Relaxed crystal structures

Ti3SnO7 (P-1), relaxed in r2SCAN:
{"group": "P-1", "cell": {"a": 10.751, "b": 3.799, "c": 6.567, "alpha": 90.05, "beta": 98.18, "gamma": 89.99}, "sites": [["Sn", "2i", 0.858, 0.3168, 1.0068], ["Ti", "2i", 0.8969, 0.7589, 0.5509], ["Ti", "2i", 0.6544, 0.7529, 0.2525], ["Ti", "2i", 0.5655, 0.7508, 0.695], ["O", "2i", 0.9271, 0.2445, 0.5275], ["O", "2i", 0.0486, 0.2771, 0.1616], ["O", "2i", 0.1742, 0.276, 0.7514], ["O", "2i", 0.2837, 0.2455, 0.432], ["O", "2i", 0.3759, 0.2544, 0.041], ["O", "2i", 0.5201, 0.251, 0.6441], ["O", "2i", 0.6172, 0.248, 0.2605]]}

CaTi2SnO6 (R3), relaxed in r2SCAN:
{"group": "R3", "cell": {"a": 5.495, "c": 13.669}, "sites": [["Ca", "3a", 0, 0, 0.275], ["Sn", "3a", 0, 0, 0.7813], ["Ti", "3a", 0, 0, 0.0135], ["Ti", "3a", 0, 0, 0.5105], ["O", "9b", 0.1294, 0.3377, 0.0779], ["O", "9b", 0.6554, 0.8902, 0.5732]]}

TiSnO3 (R3m), relaxed in r2SCAN:
{"group": "R3m", "cell": {"a": 5.593, "c": 6.996}, "sites": [["Ti", "3a", 0, 0, 0], ["Sn", "3a", 0, 0, 0.449], ["O", "9b", 0.1722, 0.8278, 0.8857]]}

TiSnO3 (R3m), relaxed in r2SCANh:
{"group": "R3m", "cell": {"a": 5.577, "c": 6.976}, "sites": [["Ti", "3a", 0, 0, 0], ["Sn", "3a", 0, 0, 0.4489], ["O", "9b", 0.1722, 0.8278, 0.886]]}

Pb2TiSnO6 (R3), relaxed in r2SCAN:
{"group": "R3", "cell": {"a": 5.681, "c": 13.947}, "sites": [["Pb", "3a", 0, 0, 0.281], ["Pb", "3a", 0, 0, 0.7872], ["Ti", "3a", 0, 0, 0.0212], ["Sn", "3a", 0, 0, 0.5187], ["O", "9b", 0.1392, 0.3328, 0.0913], ["O", "9b", 0.6484, 0.8588, 0.5932]]}

Pb2TiSnO6 (P4mm), relaxed in r2SCAN:
{"group": "P4mm", "cell": {"a": 5.631, "c": 4.182}, "sites": [["Pb", "2c", 0.5, 0, 0], ["Ti", "1a", 0, 0, 0.5366], ["Sn", "1b", 0.5, 0.5, 0.5673], ["O", "1a", 0, 0, 0.1179], ["O", "1b", 0.5, 0.5, 0.085], ["O", "4d", 0.2437, 0.2437, 0.6231]]}

TlBiTiSnO6 (R3m), relaxed in r2SCAN:
{"group": "R3m", "cell": {"a": 5.761, "c": 14.282}, "sites": [["Tl", "3a", 0, 0, 0], ["Bi", "3a", 0, 0, 0.4618], ["Ti", "3a", 0, 0, 0.241], ["Sn", "3a", 0, 0, 0.76], ["O", "9b", 0.1547, 0.8453, 0.3563], ["O", "9b", 0.1703, 0.8297, 0.8484]]}

TlBiTiSnO6 (F-43m), relaxed in r2SCAN:
{"group": "F-43m", "cell": {"a": 8.001}, "sites": [["Ti", "4a", 0, 0, 0], ["Sn", "4b", 0.5, 0.5, 0.5], ["Tl", "4c", 0.25, 0.25, 0.25], ["Bi", "4d", 0.75, 0.75, 0.75], ["O", "24f", 0.2444, 0, 0]]}

Pb7Ti4Sn3O21 (R3), relaxed in r2SCAN:
{"group": "R3", "cell": {"a": 5.666, "c": 48.958}, "sites": [["Ti", "3a", 0, 0, 0.0037], ["Sn", "3a", 0, 0, 0.1458], ["Ti", "3a", 0, 0, 0.2907], ["Ti", "3a", 0, 0, 0.432], ["Sn", "3a", 0, 0, 0.5744], ["Sn", "3a", 0, 0, 0.7167], ["Ti", "3a", 0, 0, 0.861], ["Pb", "3a", 0, 0, 0.0786], ["Pb", "3a", 0, 0, 0.2241], ["Pb", "3a", 0, 0, 0.3655], ["Pb", "3a", 0, 0, 0.5071], ["Pb", "3a", 0, 0, 0.6482], ["Pb", "3a", 0, 0, 0.7945], ["Pb", "3a", 0, 0, 0.9371], ["O", "9b", 0.8382, 0.1719, 0.0228], ["O", "9b", 0.802, 0.1542, 0.1668], ["O", "9b", 0.8335, 0.1719, 0.3096], ["O", "9b", 0.8475, 0.182, 0.4517], ["O", "9b", 0.8151, 0.1641, 0.5962], ["O", "9b", 0.8077, 0.1595, 0.7379], ["O", "9b", 0.8461, 0.1806, 0.8806]]}

TiSn2GeO6 (R3m), relaxed in r2SCAN:
{"group": "R3m", "cell": {"a": 5.509, "c": 13.672}, "sites": [["Sn", "3a", 0, 0, 0.286], ["Sn", "3a", 0, 0, 0.7907], ["Ti", "3a", 0, 0, 0.0181], ["Ge", "3a", 0, 0, 0.5133], ["O", "9b", 0.1748, 0.3496, 0.0796], ["O", "9b", 0.6588, 0.8294, 0.5754]]}
